Relaxed structures from a DFT study of NH adsorbed on Rh(111) precovered with 7.9 NH per nm²

They can include metastable forms and reference structures, such as a clean host or a free molecule. Learned potentials proposed many of the starting structures, and made any amorphous part.

A slab (H9N9Rh64), relaxed in rev-vdW-DF2 with the first 32 atoms held:
82
Lattice="10.7803 0 0 -5.3901 9.336 0 0 0 22.5" pbc="T T F"
Rh 0 1.556 6
Rh 2.695 1.556 6
Rh 5.39 1.556 6
Rh 8.085 1.556 6
Rh -1.347 3.89 6
Rh 1.347 3.89 6
Rh 4.043 3.89 6
Rh 6.738 3.89 6
Rh -2.695 6.224 6
Rh 0 6.224 6
Rh 2.695 6.224 6
Rh 5.39 6.224 6
Rh -4.043 8.558 6
Rh -1.348 8.558 6
Rh 1.348 8.558 6
Rh 4.043 8.558 6
Rh 1.347 0.778 8.2
Rh 4.043 0.778 8.2
Rh 6.738 0.778 8.2
Rh 9.433 0.778 8.2
Rh 0 3.112 8.2
Rh 2.695 3.112 8.2
Rh 5.39 3.112 8.2
Rh 8.085 3.112 8.2
Rh -1.347 5.446 8.2
Rh 1.347 5.446 8.2
Rh 4.043 5.446 8.2
Rh 6.738 5.446 8.2
Rh -2.695 7.78 8.2
Rh 0 7.78 8.2
Rh 2.695 7.78 8.2
Rh 5.39 7.78 8.2
Rh -1.34 2.338 10.357
Rh 1.343 2.335 10.353
Rh 4.048 2.343 10.364
Rh 6.734 2.339 10.361
Rh -2.692 4.676 10.396
Rh -0.002 4.663 10.362
Rh 2.692 4.676 10.398
Rh 5.391 4.656 10.394
Rh -4.046 7.006 10.379
Rh -1.338 6.999 10.4
Rh 1.344 6.997 10.4
Rh 4.051 7.007 10.38
Rh -2.691 9.326 10.389
Rh 0.003 9.331 10.356
Rh 2.697 9.326 10.389
Rh 5.39 9.321 10.357
Rh -0.001 1.534 12.52
Rh 2.682 1.583 12.508
Rh 5.39 1.56 12.545
Rh 8.09 1.583 12.503
Rh -0.002 6.169 12.549
Rh 1.324 3.873 12.739
Rh 5.386 6.215 12.67
Rh -2.677 6.28 12.687
Rh 2.669 6.281 12.681
Rh -4.055 8.611 12.724
Rh -1.312 8.596 12.676
Rh 1.304 8.597 12.675
Rh 4.053 8.608 12.736
Rh 4.042 3.821 12.756
Rh 6.727 3.823 12.751
Rh -1.338 3.872 12.751
N 0.001 0.148 13.916
N 5.385 0.136 13.894
N 2.657 2.958 13.903
N 8.107 2.951 13.904
N -0.004 4.764 13.925
N 4.012 5.447 13.852
N 6.76 5.445 13.852
N -2.651 7.853 13.897
N 2.643 7.853 13.897
H 0.008 0.222 14.941
H 5.385 0.155 14.922
H 2.654 2.899 14.928
H 8.098 2.885 14.929
H 4.029 5.486 14.88
H 6.744 5.478 14.88
H -2.641 7.828 14.925
H 2.623 7.826 14.925
H 0.004 4.815 14.951

A slab (H9N9Rh64), relaxed in rev-vdW-DF2 with the first 32 atoms held:
82
Lattice="10.7803 0 0 -5.3901 9.336 0 0 0 22.5" pbc="T T F"
Rh 0 1.556 6
Rh 2.695 1.556 6
Rh 5.39 1.556 6
Rh 8.085 1.556 6
Rh -1.347 3.89 6
Rh 1.347 3.89 6
Rh 4.043 3.89 6
Rh 6.738 3.89 6
Rh -2.695 6.224 6
Rh 0 6.224 6
Rh 2.695 6.224 6
Rh 5.39 6.224 6
Rh -4.043 8.558 6
Rh -1.348 8.558 6
Rh 1.348 8.558 6
Rh 4.043 8.558 6
Rh 1.347 0.778 8.2
Rh 4.043 0.778 8.2
Rh 6.738 0.778 8.2
Rh 9.433 0.778 8.2
Rh 0 3.112 8.2
Rh 2.695 3.112 8.2
Rh 5.39 3.112 8.2
Rh 8.085 3.112 8.2
Rh -1.347 5.446 8.2
Rh 1.347 5.446 8.2
Rh 4.043 5.446 8.2
Rh 6.738 5.446 8.2
Rh -2.695 7.78 8.2
Rh 0 7.78 8.2
Rh 2.695 7.78 8.2
Rh 5.39 7.78 8.2
Rh 2.703 4.657 10.345
Rh 8.08 4.659 10.344
Rh 4.04 7.001 10.345
Rh 0.004 0.018 10.412
Rh 5.395 0.01 10.397
Rh -1.35 2.341 10.36
Rh 1.349 2.342 10.36
Rh 4.028 2.326 10.383
Rh 6.754 2.329 10.386
Rh 0.005 4.646 10.443
Rh 5.395 4.66 10.398
Rh -4.041 7.007 10.35
Rh -1.345 7.002 10.356
Rh 1.345 7.006 10.356
Rh -2.695 9.33 10.377
Rh 2.704 9.331 10.378
Rh -2.706 6.226 12.509
Rh 2.702 6.225 12.51
Rh 5.384 6.269 12.518
Rh 5.383 1.631 12.573
Rh -0.007 6.245 12.562
Rh 2.705 1.527 12.664
Rh 8.069 1.521 12.673
Rh -0.004 1.591 12.653
Rh 4.051 3.928 12.741
Rh -1.349 3.977 12.734
Rh 1.347 3.978 12.73
Rh -4.045 8.524 12.738
Rh 1.314 8.546 12.674
Rh 4.036 8.526 12.724
Rh -1.322 8.551 12.67
Rh 6.729 3.926 12.756
N 1.371 2.363 13.84
N 9.4 2.362 13.843
N 5.385 3.057 13.929
N -2.718 4.862 13.9
N 2.716 4.855 13.896
N -0.006 7.697 13.893
N 5.383 7.674 13.914
N -2.647 9.301 13.895
N 2.638 9.293 13.898
H 2.764 -0.001 14.923
H 1.359 2.326 14.868
H 9.412 2.327 14.872
H -2.703 4.927 14.926
H 2.706 4.912 14.923
H 5.375 7.605 14.939
H -0.008 7.696 14.92
H 2.625 9.32 14.926
H 5.376 3.013 14.955

A slab (H9N9Rh64), relaxed in rev-vdW-DF2 with the first 32 atoms held:
82
Lattice="10.7803 0 0 -5.3901 9.336 0 0 0 22.5" pbc="T T F"
Rh 0 1.556 6
Rh 2.695 1.556 6
Rh 5.39 1.556 6
Rh 8.085 1.556 6
Rh -1.347 3.89 6
Rh 1.347 3.89 6
Rh 4.043 3.89 6
Rh 6.738 3.89 6
Rh -2.695 6.224 6
Rh 0 6.224 6
Rh 2.695 6.224 6
Rh 5.39 6.224 6
Rh -4.043 8.558 6
Rh -1.348 8.558 6
Rh 1.348 8.558 6
Rh 4.043 8.558 6
Rh 1.347 0.778 8.2
Rh 4.043 0.778 8.2
Rh 6.738 0.778 8.2
Rh 9.433 0.778 8.2
Rh 0 3.112 8.2
Rh 2.695 3.112 8.2
Rh 5.39 3.112 8.2
Rh 8.085 3.112 8.2
Rh -1.347 5.446 8.2
Rh 1.347 5.446 8.2
Rh 4.043 5.446 8.2
Rh 6.738 5.446 8.2
Rh -2.695 7.78 8.2
Rh 0 7.78 8.2
Rh 2.695 7.78 8.2
Rh 5.39 7.78 8.2
Rh 1.345 2.332 10.349
Rh 0.007 4.667 10.336
Rh -1.343 2.341 10.353
Rh 4.043 2.337 10.373
Rh 6.74 2.339 10.364
Rh 2.7 4.67 10.432
Rh 5.379 4.664 10.374
Rh 8.082 4.67 10.395
Rh -1.34 6.995 10.389
Rh 1.345 6.992 10.402
Rh 4.051 7.003 10.383
Rh 6.73 7.002 10.38
Rh -2.692 9.328 10.388
Rh 0.004 9.334 10.355
Rh 2.695 9.333 10.379
Rh 5.389 9.321 10.357
Rh -0.048 1.556 12.528
Rh 2.649 1.568 12.521
Rh 8.114 1.628 12.499
Rh 5.427 1.509 12.625
Rh -1.358 3.868 12.59
Rh -0.008 6.156 12.562
Rh -1.331 8.582 12.635
Rh 1.32 8.574 12.647
Rh 1.292 3.878 12.721
Rh 6.792 3.863 12.695
Rh 5.399 6.218 12.727
Rh -2.668 6.276 12.656
Rh 2.671 6.274 12.69
Rh -4.078 8.617 12.715
Rh 4.048 8.614 12.727
Rh 4.006 3.83 13.002
N 5.378 0.004 13.886
N -0.014 0.155 13.912
N 2.518 2.917 13.933
N 5.533 2.967 13.925
N -0.111 4.683 13.885
N 6.836 5.429 13.86
N 3.997 5.544 13.936
N -2.666 7.854 13.869
N 2.644 7.864 13.891
H 5.378 0.032 14.915
H -0.018 0.223 14.938
H 5.647 2.864 14.942
H -0.156 4.71 14.911
H 6.833 5.43 14.888
H -2.637 7.821 14.896
H 2.612 7.85 14.919
H 2.408 2.821 14.951
H 3.989 5.692 14.955

A slab (H9N9Rh64), relaxed in rev-vdW-DF2 with the first 32 atoms held:
82
Lattice="10.7803 0 0 -5.3901 9.336 0 0 0 22.5" pbc="T T F"
Rh 0 1.556 6
Rh 2.695 1.556 6
Rh 5.39 1.556 6
Rh 8.085 1.556 6
Rh -1.347 3.89 6
Rh 1.347 3.89 6
Rh 4.043 3.89 6
Rh 6.738 3.89 6
Rh -2.695 6.224 6
Rh 0 6.224 6
Rh 2.695 6.224 6
Rh 5.39 6.224 6
Rh -4.043 8.558 6
Rh -1.348 8.558 6
Rh 1.348 8.558 6
Rh 4.043 8.558 6
Rh 1.347 0.778 8.2
Rh 4.043 0.778 8.2
Rh 6.738 0.778 8.2
Rh 9.433 0.778 8.2
Rh 0 3.112 8.2
Rh 2.695 3.112 8.2
Rh 5.39 3.112 8.2
Rh 8.085 3.112 8.2
Rh -1.347 5.446 8.2
Rh 1.347 5.446 8.2
Rh 4.043 5.446 8.2
Rh 6.738 5.446 8.2
Rh -2.695 7.78 8.2
Rh 0 7.78 8.2
Rh 2.695 7.78 8.2
Rh 5.39 7.78 8.2
Rh 6.732 2.334 10.333
Rh 5.389 9.325 10.347
Rh -1.342 2.337 10.357
Rh 1.352 2.332 10.352
Rh 4.041 2.341 10.359
Rh -2.69 4.692 10.397
Rh 0.004 4.661 10.377
Rh 2.694 4.68 10.395
Rh 5.394 4.662 10.395
Rh -4.046 7.007 10.36
Rh -1.336 7.008 10.365
Rh 1.346 6.991 10.425
Rh 4.048 7.007 10.369
Rh -2.689 9.308 10.427
Rh 0.008 9.327 10.353
Rh 2.697 9.33 10.383
Rh 0.008 1.56 12.513
Rh 2.693 1.552 12.534
Rh 5.395 1.586 12.539
Rh 8.072 1.605 12.541
Rh 6.745 3.848 12.595
Rh -2.688 6.238 12.644
Rh 5.42 6.173 12.649
Rh 4.078 3.828 12.73
Rh -1.364 3.853 12.742
Rh 1.375 3.857 12.67
Rh 0.033 6.175 12.674
Rh 2.72 6.278 12.741
Rh -4.045 8.602 12.748
Rh -1.35 8.633 12.71
Rh 1.329 8.613 12.675
Rh 4.036 8.647 12.731
N -1.313 7.021 13.832
N 0 0.186 13.899
N 5.406 0.178 13.88
N 2.692 2.969 13.883
N 8.008 3.049 13.896
N 0.048 4.61 13.897
N 4.098 5.418 13.886
N 6.72 6.962 13.867
N 2.661 7.869 13.914
H 0.001 0.249 14.925
H 5.411 0.208 14.909
H 2.668 2.95 14.91
H 7.963 2.983 14.92
H 0.061 4.644 14.926
H 4.128 5.439 14.914
H 6.734 6.934 14.896
H -1.336 6.996 14.861
H 2.652 7.881 14.943

A slab (H8N8Rh64), relaxed in rev-vdW-DF2 with the first 32 atoms held:
80
Lattice="10.7803 0 0 -5.3901 9.336 0 0 0 22.5" pbc="T T F"
Rh 0 1.556 6
Rh 2.695 1.556 6
Rh 5.39 1.556 6
Rh 8.085 1.556 6
Rh -1.347 3.89 6
Rh 1.347 3.89 6
Rh 4.043 3.89 6
Rh 6.738 3.89 6
Rh -2.695 6.224 6
Rh 0 6.224 6
Rh 2.695 6.224 6
Rh 5.39 6.224 6
Rh -4.043 8.558 6
Rh -1.348 8.558 6
Rh 1.348 8.558 6
Rh 4.043 8.558 6
Rh 1.347 0.778 8.2
Rh 4.043 0.778 8.2
Rh 6.738 0.778 8.2
Rh 9.433 0.778 8.2
Rh 0 3.112 8.2
Rh 2.695 3.112 8.2
Rh 5.39 3.112 8.2
Rh 8.085 3.112 8.2
Rh -1.347 5.446 8.2
Rh 1.347 5.446 8.2
Rh 4.043 5.446 8.2
Rh 6.738 5.446 8.2
Rh -2.695 7.78 8.2
Rh 0 7.78 8.2
Rh 2.695 7.78 8.2
Rh 5.39 7.78 8.2
Rh -1.339 2.338 10.361
Rh 1.345 2.336 10.369
Rh 4.048 2.33 10.35
Rh 6.737 2.335 10.362
Rh -2.689 4.677 10.4
Rh -0.003 4.663 10.362
Rh 2.694 4.673 10.391
Rh 5.394 4.657 10.381
Rh -4.043 7.013 10.357
Rh -1.349 7.001 10.407
Rh 1.333 7 10.376
Rh 4.05 7.008 10.367
Rh -2.689 9.334 10.401
Rh 0.002 9.328 10.366
Rh 2.697 9.328 10.398
Rh 5.391 9.329 10.363
Rh -0.006 1.522 12.537
Rh 8.087 1.599 12.516
Rh -0.007 6.172 12.548
Rh 2.705 1.624 12.561
Rh 5.398 1.551 12.566
Rh 4.022 3.888 12.611
Rh 5.352 6.163 12.558
Rh 2.723 6.264 12.555
Rh -1.334 3.881 12.748
Rh -2.744 6.261 12.738
Rh -4.045 8.619 12.719
Rh -1.306 8.583 12.69
Rh 1.349 8.558 12.716
Rh 4.05 8.552 12.743
Rh 6.685 3.84 12.758
Rh 1.353 3.902 12.751
N -0.01 0.12 13.911
N 5.404 0.11 13.899
N 8.088 2.987 13.898
N 2.754 3.082 13.898
N 0.002 4.772 13.922
N 6.603 5.458 13.879
N 2.69 7.701 13.912
N -2.662 7.855 13.908
H 5.398 0.143 14.926
H 0.003 0.186 14.936
H 8.078 2.931 14.923
H 2.801 3.038 14.922
H 0.005 4.834 14.948
H 6.57 5.512 14.904
H 2.679 7.652 14.937
H -2.669 7.855 14.936
